Relaxed structures from a DFT study of the aqueous equilibrium [Ti(OH)4(H2O)2] + HSO4⁻ + H⁺ ⇌ [TiO(SO4)(H2O)4] + H2O; ligand, in any protonation state: sulfate

They can include metastable forms and fragments. Learned potentials proposed many of the starting structures.

A dissolved species (8 H, 9 O, 1 S and 1 Ti atoms, singlet), relaxed in B3LYP-D4 in a continuum of water:
19
pbc="F F F"
Ti 0.654 -0.713 0.055
O 0.922 0.715 -1.248
S 0.018 1.75 -1.975
O 0.858 2.469 -2.92
O -1.036 0.952 -2.639
O -0.548 2.625 -0.934
O 1.803 -1.799 -0.354
O 1.795 0.21 1.534
O -0.95 -1.262 -1.192
O -0.291 -1.955 1.456
O -0.849 0.797 1.054
H -0.896 1.592 0.469
H -1.17 -0.523 -1.83
H 2.558 -0.233 1.94
H 1.363 0.751 2.217
H -1.764 0.492 1.16
H -0.873 -1.611 2.155
H -1.78 -1.538 -0.769
H 0.186 -2.718 1.822

A dissolved species (6 H, 8 O, 1 S and 1 Ti atoms, singlet), relaxed in B3LYP-D4 in a continuum of water:
16
pbc="F F F"
Ti 0.318 -0.454 0.214
O -0.48 0.697 1.668
S -0.08 2.077 1.098
O 0.617 1.553 -0.164
O -1.256 2.851 0.766
O 0.858 2.743 1.976
O 1.966 -0.788 0.856
O -1.438 -0.077 -1.079
O -0.588 -1.904 0.731
O 1.028 -0.873 -1.706
H -1.529 -2.094 0.871
H 1.827 -1.412 -1.827
H 2.245 -1.631 1.251
H -1.589 0.805 -1.456
H -2.302 -0.402 -0.778
H 0.404 -1.091 -2.419

A dissolved species (8 H, 9 O, 1 S and 1 Ti atoms, singlet), relaxed in B3LYP-D4 in a continuum of water:
19
pbc="F F F"
Ti -0.558 0.593 0.439
O 1.23 0.292 1.055
S 2.476 -0.549 0.627
O 3.531 -0.251 1.577
O 2.791 -0.117 -0.746
O 2.038 -1.955 0.666
O -0.539 2.386 0.308
O -1.517 0.407 1.948
O -0.581 -1.578 0.22
O -2.291 0.332 -0.759
O 0.303 0.467 -1.549
H -0.144 2.934 -0.39
H -1.834 -0.419 2.349
H -0.925 -1.936 -0.614
H 0.326 -1.96 0.344
H -2.386 0.891 -1.55
H -3.139 0.38 -0.285
H -0.058 -0.204 -2.152
H 1.279 0.286 -1.487

A dissolved species (8 H, 9 O, 1 S and 1 Ti atoms, singlet), relaxed in B3LYP-D4 in a continuum of water:
19
pbc="F F F"
Ti -0.069 -0.318 -0.563
O 0.002 1.682 -1.227
S -1.486 2.003 -1.105
O -2.073 2.269 -2.407
O -1.942 0.654 -0.561
O -1.713 3.064 -0.138
O 1.058 -1.972 0.329
O -1.496 -1.576 0.487
O -0.129 -1.108 -1.994
O 2.022 0.293 -0.713
O 0.211 0.517 1.574
H 1.665 -2.437 -0.269
H 1.556 -1.794 1.144
H -2.216 -1.104 0.937
H -1.124 -2.208 1.123
H 2.664 -0.052 -0.072
H 2.133 1.258 -0.723
H 1.093 0.807 1.853
H -0.154 0.023 2.325

A dissolved species (6 H, 8 O, 1 S and 1 Ti atoms, singlet), relaxed in B3LYP-D4 in a continuum of water:
16
pbc="F F F"
Ti 0.622 -0.084 0.291
O 0.476 1.222 -1.281
S -0.164 2.386 -0.506
O -0.232 1.696 0.864
O -1.491 2.676 -1.01
O 0.723 3.531 -0.467
O -0.095 -0.993 2.008
O 1.079 -1.616 -1.035
O -1.478 -0.804 -0.332
O 2.16 0.021 0.831
H 0.425 -0.98 2.83
H -1.035 -1.002 2.255
H 0.489 -1.878 -1.761
H 1.994 -1.778 -1.321
H -1.711 -0.694 -1.268
H -1.76 -1.703 -0.099

A dissolved species (8 H, 9 O, 1 S and 1 Ti atoms, singlet), relaxed in B3LYP-D4 in a continuum of water:
19
pbc="F F F"
Ti 0.557 -0.727 0.355
O -0.725 -0.136 -1.221
S -0.954 1.195 -1.87
O -1.488 2.134 -0.887
O -1.716 1.085 -3.086
O 0.483 1.681 -2.28
O 1.729 0.566 -0.392
O -0.601 0.842 1.349
O -1.258 -1.754 0.992
O 1.005 -2.242 -0.526
O 1.403 -0.969 1.921
H 1.484 -0.395 2.7
H -1.157 -2.694 1.216
H 1.14 1.343 -1.553
H -0.114 1.363 2.008
H 2.291 1.086 0.204
H 0.665 -2.523 -1.39
H -1.014 1.486 0.727
H -1.732 -1.343 1.734

A dissolved species (10 H, 10 O, 1 S and 1 Ti atoms, singlet), relaxed in B3LYP-D4 in a continuum of water:
22
pbc="F F F"
Ti 0.269 0.34 -0.075
O 1.223 -2.279 2.128
S -0.225 -1.991 2.073
O -0.481 -1.343 0.696
O -0.633 -0.994 3.083
O -1.035 -3.205 2.13
O 1.804 -1.278 -0.409
O 1.268 0.666 -1.978
O 1.306 1.025 0.983
O -0.364 2.342 -0.72
O -1.391 -0.218 -1.59
O -1.443 0.942 1.212
H 2.708 -0.939 -0.515
H 1.81 -1.778 0.443
H 0.845 1.265 -2.615
H 1.516 -0.13 -2.477
H 0.345 3 -0.805
H -0.926 2.442 -1.506
H -2.242 -0.5 -1.22
H -1.604 0.339 -2.354
H -1.403 1.876 1.472
H -1.348 0.42 2.041

A dissolved species with 12 outer waters (32 H, 21 O, 1 S and 1 Ti atoms, singlet), relaxed in B3LYP-D4 in a continuum of water:
55
pbc="F F F"
Ti 1.561 0.297 -0.542
O 0.954 2.103 -1.115
S -0.342 2.89 -1.309
O -0.014 4.114 -2.031
O -1.263 2.016 -2.061
O -0.873 3.18 0.046
O 2.856 0.102 -1.525
O 2.363 1.133 1.142
O -0.013 -0.41 -1.714
O 1.599 -1.53 0.318
O -0.572 0.575 1.048
H -0.848 1.503 0.901
H -0.603 0.328 -1.996
H 2.496 0.551 1.954
H 1.933 1.984 1.464
H -1.291 0.036 0.68
H 0.909 -1.86 0.962
H -0.602 -1.102 -1.271
H 1.87 -2.328 -0.235
O -4.046 -1.32 -0.501
H -4.449 -1.384 0.378
H -3.973 -0.344 -0.683
O 2.386 4.034 -3.534
H 1.547 4.093 -3.031
H 2.397 4.831 -4.084
O -0.148 -0.364 3.547
H -0.38 0.139 2.726
H -0.729 -0.039 4.251
O 2.128 -3.622 -1.171
H 2.557 -4.372 -0.73
H 1.23 -3.944 -1.46
O 1.2 3.381 1.919
H 0.842 3.315 2.817
H 0.413 3.426 1.332
O -0.27 -2.528 1.925
H -0.053 -3.394 2.302
H -0.325 -1.894 2.68
O -1.51 -2.215 -0.543
H -1.209 -2.343 0.383
H -2.462 -1.926 -0.5
O -3.808 1.309 -1.089
H -2.929 1.506 -1.475
H -3.838 1.892 -0.296
O -3.495 3.129 1.003
H -2.563 3.223 0.711
H -3.441 2.736 1.887
O -0.368 -4.241 -1.97
H -0.889 -3.567 -1.468
H -0.712 -5.099 -1.68
O 2.578 -0.293 3.341
H 1.615 -0.369 3.548
H 2.873 -1.201 3.17
O 3.416 -2.114 -3.168
H 3.011 -2.759 -2.55
H 3.281 -1.264 -2.7

A dissolved species with 12 outer waters (32 H, 21 O, 1 S and 1 Ti atoms, singlet), relaxed in B3LYP-D4 in a continuum of water:
55
pbc="F F F"
Ti -0.053 0.038 -0.849
O 0.114 1.503 -2.163
S -0.735 2.694 -2.641
O -0.023 3.29 -3.772
O -2.052 2.152 -3.018
O -0.859 3.636 -1.509
O 0.667 -1.233 -1.646
O 1.587 0.647 0.174
O -1.969 -0.215 -1.671
O -0.665 -1.018 0.781
O -1.114 1.645 0.373
H -1.24 2.492 -0.098
H -2.273 0.586 -2.16
H 2.308 -0.025 0.371
H 1.471 1.228 0.989
H -1.961 1.414 0.828
H -0.671 -0.565 1.673
H -2.704 -0.546 -1.08
H -0.417 -1.976 0.92
O -3.72 -1.341 -0.021
H -3.309 -2.248 -0.093
H -4.638 -1.441 -0.315
O 3.533 2.618 3.678
H 3.424 2.544 4.64
H 4.21 1.958 3.46
O 3.461 -1.148 0.667
H 3.089 -1.983 0.294
H 3.551 -1.31 1.618
O -2.464 -3.704 -0.391
H -1.711 -3.768 0.232
H -2.019 -3.555 -1.26
O 0.793 4.401 0.637
H 0.312 4.142 -0.179
H 1.644 4.747 0.328
O -0.052 -3.579 1.091
H 0.18 -3.853 1.991
H 0.78 -3.632 0.557
O -3.23 0.729 1.817
H -3.415 -0.077 1.286
H -2.554 0.464 2.468
O 1.215 2.202 2.258
H 2.037 2.36 2.781
H 1.034 3.035 1.756
O 2.096 -3.217 -0.526
H 1.599 -2.553 -1.07
H 2.478 -3.853 -1.151
O -1.044 -3.175 -2.716
H -0.487 -3.925 -2.971
H -0.415 -2.492 -2.389
O -0.659 0.32 3.081
H -0.016 1.044 2.883
H -0.31 -0.141 3.858
O 1.932 1.617 -4.942
H 1.255 2.195 -4.532
H 2.011 0.872 -4.327

A dissolved species with 12 outer waters (32 H, 21 O, 1 S and 1 Ti atoms, singlet), relaxed in B3LYP-D4 in a continuum of water:
55
pbc="F F F"
Ti 0.009 1.237 0.296
O 1.777 0.416 0.714
S 2.672 -0.717 0.215
O 3.894 -0.71 0.996
O 2.907 -0.493 -1.228
O 1.896 -1.979 0.393
O 0.541 2.956 0.282
O -0.695 1.155 1.89
O -0.558 -0.903 -0.067
O -1.802 1.517 -0.664
O 0.742 1.074 -1.757
H 1.06 3.383 -0.458
H -1.128 0.775 2.737
H -0.798 -1.209 -0.98
H 0.195 -1.484 0.191
H -1.875 1.178 -1.593
H -2.613 1.206 -0.163
H 0.082 0.835 -2.449
H 1.519 0.475 -1.841
O -1.785 0.262 4.017
H -1.756 -0.726 3.932
H -2.731 0.52 3.896
O -1.491 0.476 -3.137
H -1.81 0.71 -4.022
H -1.447 -0.508 -3.085
O 4.534 3.465 -1.02
H 5.202 4.083 -1.352
H 4.757 2.593 -1.435
O 1.981 4.175 -1.62
H 2.926 3.921 -1.45
H 1.774 3.8 -2.49
O -1.622 -2.425 3.552
H -2.099 -2.352 2.696
H -0.677 -2.563 3.306
O 1.252 -3.357 -1.995
H 1.547 -2.905 -1.174
H 1.953 -3.184 -2.641
O 5.054 1.004 -2.094
H 5.01 1.005 -3.062
H 4.297 0.445 -1.805
O 1.075 -2.742 2.96
H 1.398 -3.644 3.101
H 1.385 -2.501 2.059
O -3.906 0.638 0.705
H -3.661 -0.316 0.828
H -4.715 0.636 0.171
O -2.861 -1.831 1.112
H -3.194 -2.562 0.569
H -2.012 -1.554 0.688
O -1.099 -2.099 -2.447
H -0.245 -2.606 -2.396
H -1.807 -2.753 -2.346
O -4.346 1.099 3.419
H -4.255 1.038 2.439
H -4.449 2.045 3.605

A dissolved species with 12 outer waters (32 H, 21 O, 1 S and 1 Ti atoms, singlet), relaxed in B3LYP-D4 in a continuum of water:
55
pbc="F F F"
Ti 0.323 0.919 1.051
O 2.149 0.463 1.615
S 3.475 0.065 0.94
O 4.457 -0.141 1.99
O 3.828 1.137 0.001
O 3.185 -1.197 0.197
O 0.391 2.694 1.537
O -0.577 0.27 2.443
O 0.442 -1.05 0.202
O -1.329 1.057 -0.083
O 1.233 1.516 -0.828
H 0.952 3.336 1.072
H -0.756 -0.698 2.692
H -0.11 -1.282 -0.591
H 1.367 -1.33 0.028
H -1.452 1.493 -0.976
H -2.174 0.586 0.172
H 1.099 0.926 -1.627
H 2.208 1.598 -0.729
O 3.005 -3.597 1.537
H 3.091 -2.755 1.032
H 2.525 -4.196 0.944
O -1.022 -1.636 -1.982
H -1.132 -2.564 -2.24
H -1.914 -1.206 -2.086
O -1.924 2.098 -2.426
H -1.243 2.155 -3.15
H -2.358 2.963 -2.39
O -3.372 -0.293 -2.249
H -2.966 0.585 -2.425
H -3.686 -0.22 -1.329
O -0.986 -2.203 3.129
H -0.073 -2.541 3.339
H -1.283 -2.727 2.369
O -0.041 2.041 -4.36
H 0.571 2.792 -4.321
H 0.451 1.284 -3.959
O -3.122 1.447 2.899
H -2.919 2.341 2.534
H -2.236 1.027 2.923
O -2.152 3.838 1.832
H -2.486 3.994 0.935
H -1.245 3.476 1.701
O -3.602 -0.061 0.681
H -3.477 -0.979 0.97
H -3.604 0.474 1.519
O 0.988 -0.045 -2.968
H 0.274 -0.681 -2.731
H 1.839 -0.549 -2.921
O 3.376 -1.285 -2.563
H 3.369 -1.29 -1.579
H 3.446 -2.216 -2.821
O 1.532 -2.941 3.741
H 1.6 -3.683 4.36
H 2.06 -3.213 2.948
